Relaxed point defects in SrWO4 (I41/a)

Each is one defect in a periodic cell, named by the atoms that it adds and removes. Nearby atoms may have rearranged, and its site needn't be the most stable one. Unless it was free, the lattice is the bulk crystal's, which may come from another functional.

Ac in place of one Sr atom (AcO112Sr27W28, charge +1), relaxed in r2SCAN:
168
Lattice="0 -5.432 -11.9339 -2.716 13.5799 -5.9669 13.5799 -2.716 5.9669" pbc="T T T"
O 0.772 5.505 -15.417
O -0.772 8.089 -15.425
O -1.945 5.522 -14.413
O 3.482 5.509 -14.419
W 2.718 1.355 -13.422
Sr 0.005 4.062 -13.417
W 2.715 6.788 -13.429
O 1.441 0.58 -12.426
O 3.997 2.123 -12.433
O 1.437 6.019 -12.439
O 6.878 6.023 -12.44
O -1.431 7.556 -12.434
O 3.994 7.56 -12.441
O 1.414 -2.133 -11.424
O 3.996 -0.589 -11.434
O 1.441 3.301 -11.431
O 6.864 3.307 -11.433
O -1.441 4.844 -11.435
O 3.999 4.843 -11.433
O 9.449 4.845 -11.429
O 1.444 8.731 -11.424
O -1.438 10.276 -11.441
Ac -0.001 -4.075 -10.442
W 8.142 -1.353 -10.444
W 2.717 -1.346 -10.447
Sr -0.001 1.378 -10.439
Sr 5.432 1.358 -10.439
W 2.722 4.071 -10.442
W 8.146 4.063 -10.449
Sr 0.01 6.779 -10.432
Sr 5.414 6.792 -10.443
O 3.468 -2.633 -9.461
O 8.91 -2.632 -9.452
O 1.945 -0.081 -9.45
O 7.373 -0.076 -9.451
O 3.492 2.793 -9.45
O 8.917 2.8 -9.451
O 1.955 5.349 -9.451
O 7.401 5.358 -9.469
O -1.944 8.226 -9.458
O 3.493 8.229 -9.446
O 4.655 -5.516 -8.457
O 11.627 -2.633 -8.45
O 4.653 -0.078 -8.452
O 6.211 2.801 -8.453
O 6.215 8.232 -8.457
O -0.766 10.784 -8.452
O 0.769 -2.65 -8.445
O 6.187 -2.635 -8.45
O 10.09 -0.073 -8.445
O 0.772 2.793 -8.445
O -0.769 5.35 -8.448
O 4.676 5.355 -8.448
O 10.097 5.365 -8.445
O 0.775 8.226 -8.447
Sr 8.134 -4.062 -7.462
W 5.426 -1.352 -7.458
W 10.858 -1.355 -7.458
Sr 2.719 1.372 -7.453
Sr 8.141 1.35 -7.453
W 0.002 4.073 -7.456
W 5.435 4.072 -7.456
Sr 2.718 6.787 -7.457
W 0.006 9.506 -7.46
W 5.436 9.507 -7.464
Sr 2.756 -4.076 -7.424
W -0.004 -1.356 -7.448
W 10.867 4.071 -7.446
Sr 8.109 6.788 -7.426
O 12.152 -6.017 -6.469
O 4.148 -2.125 -6.469
O 9.585 -2.13 -6.464
O 1.275 -0.588 -6.469
O 6.708 -0.585 -6.471
O 12.142 -0.596 -6.467
O 4.154 3.304 -6.469
O 9.586 3.303 -6.47
O 1.281 4.844 -6.469
O 6.715 4.842 -6.467
O -1.28 8.747 -6.471
O 4.16 8.736 -6.473
O 1.276 10.284 -6.464
O 9.586 -4.841 -5.468
O 6.711 -3.302 -5.462
O 12.139 -3.315 -5.458
O 4.151 0.589 -5.464
O 9.585 0.59 -5.465
O 1.278 2.126 -5.458
O 6.709 2.13 -5.465
O -1.28 6.028 -5.468
O 4.154 6.021 -5.464
O 9.589 6.013 -5.476
O 1.278 7.567 -5.471
O 6.709 7.564 -5.457
O -1.279 11.47 -5.451
W 5.437 -4.073 -4.468
W 10.851 -4.067 -4.473
Sr 2.722 -1.359 -4.474
Sr 8.14 -1.345 -4.476
W -0.003 1.359 -4.471
W 5.429 1.361 -4.475
W 10.862 1.358 -4.473
Sr 2.72 4.082 -4.482
Sr 8.146 4.07 -4.466
W 0.001 6.798 -4.481
W 5.43 6.789 -4.47
W 10.865 6.785 -4.483
Sr 2.723 9.496 -4.479
Sr 8.134 9.509 -4.475
W 0.013 12.216 -4.468
O 11.639 -5.368 -3.495
O 4.664 -2.794 -3.482
O 10.094 -2.788 -3.486
O 0.77 0.081 -3.481
O 6.195 0.081 -3.485
O 11.632 0.077 -3.484
O 4.655 2.635 -3.482
O 10.092 2.638 -3.486
O 0.774 5.518 -3.493
O 6.202 5.511 -3.483
O -0.768 8.074 -3.487
O 4.657 8.066 -3.48
O 10.089 8.065 -3.499
O 6.203 10.948 -3.479
O 7.385 -2.793 -2.485
O 12.81 -2.805 -2.478
O 3.484 0.08 -2.478
O 8.914 0.081 -2.48
O 1.946 2.641 -2.482
O 7.374 2.637 -2.482
O 3.486 5.508 -2.477
O 8.918 5.517 -2.481
O 1.948 8.065 -2.477
O 7.378 8.074 -2.477
Sr 5.446 -1.364 -1.494
Sr 10.859 -1.342 -1.483
W 2.714 1.361 -1.503
W 8.144 1.36 -1.491
Sr -0.003 4.116 -1.528
Sr 5.441 4.076 -1.499
Sr 10.863 4.073 -1.494
W 8.146 6.793 -1.49
Sr 5.418 9.502 -1.498
Sr 10.865 9.465 -1.528
O 12.295 -4.842 -0.504
O 9.43 -3.303 -0.506
O 1.418 0.59 -0.508
O 6.865 0.588 -0.502
O 12.303 0.589 -0.496
O 3.978 2.128 -0.501
O 9.422 2.131 -0.502
O 6.866 6.025 -0.501
O 9.421 7.569 -0.494
O 6.869 -2.131 0.503
O 12.303 -2.132 0.503
O 3.991 -0.589 0.501
O 9.425 -0.586 0.507
O 6.861 3.308 0.503
O 9.422 4.847 0.5
W 8.146 -1.357 1.493
Sr 5.449 1.358 1.49
Sr 10.859 1.369 1.483
Sr 10.863 6.772 1.491
O 7.378 -0.078 2.484
O 12.805 -0.08 2.489
O 11.632 -2.636 3.487
O 10.093 -0.075 3.486
W 10.86 -1.355 4.464

Ac in place of one Sr atom (AcO40Sr9W10, atomic moments summing to 0.9 μB), relaxed in HSE06:
60
Lattice="-8.1479 -2.716 5.9669 -8.1479 -2.716 -5.9669 2.716 -8.1479 5.9669" pbc="T T T"
O -6.19 -2.783 -3.505
O -7.358 -5.336 -2.476
Sr -5.426 -6.765 -1.524
W -8.149 -4.085 -1.485
O -6.851 -8.721 -0.517
O -9.42 -4.851 -0.5
O -3.985 -4.871 -0.512
O -6.882 -3.326 -0.497
O -4.015 -7.573 0.501
O -9.408 -7.543 0.486
O -12.281 -6.025 0.5
O -6.872 -6.026 0.497
O -4.101 -2.169 0.583
O -1.283 -0.55 0.603
Sr -10.832 -9.527 1.476
Ac -5.456 -9.535 1.492
W -13.546 -6.79 1.49
W -8.154 -6.77 1.482
W -2.718 -6.796 1.477
Sr -10.865 -4.069 1.486
Sr -5.414 -4.049 1.496
W -2.716 -1.372 1.49
O -8.916 -10.819 2.379
O -1.896 -2.737 2.408
O -12.793 -8.07 2.471
O -7.367 -8.052 2.464
O -1.968 -8.08 2.455
O -8.916 -5.489 2.456
O -3.486 -5.546 2.478
O -7.392 -2.622 2.481
O -11.634 -10.94 3.483
O -6.186 -10.918 3.524
O -4.665 -8.086 3.495
O -10.099 -8.043 3.469
O -11.648 -5.52 3.475
O -6.195 -5.52 3.492
O -0.755 -5.526 3.464
O -4.667 -2.632 3.51
Sr -8.196 -9.522 4.446
Sr -2.69 -4.05 4.415
W -10.865 -12.21 4.464
Sr -2.666 -9.529 4.548
W -10.876 -6.787 4.468
W -5.428 -6.789 4.48
W 0.016 -6.786 4.454
Sr -8.17 -4.081 4.491
O -1.268 -7.541 5.417
O -9.586 -6.022 5.425
O -12.148 -12.977 5.461
O -9.598 -11.45 5.459
O -6.713 -7.544 5.451
O -4.152 -6.017 5.454
O -6.728 -10.268 6.475
O -9.593 -8.746 6.464
O -4.188 -8.731 6.462
O -6.666 -4.83 6.467
Sr -8.167 -6.767 7.443
W -5.449 -9.503 7.458
O -6.208 -8.229 8.45
O -7.383 -10.789 9.446
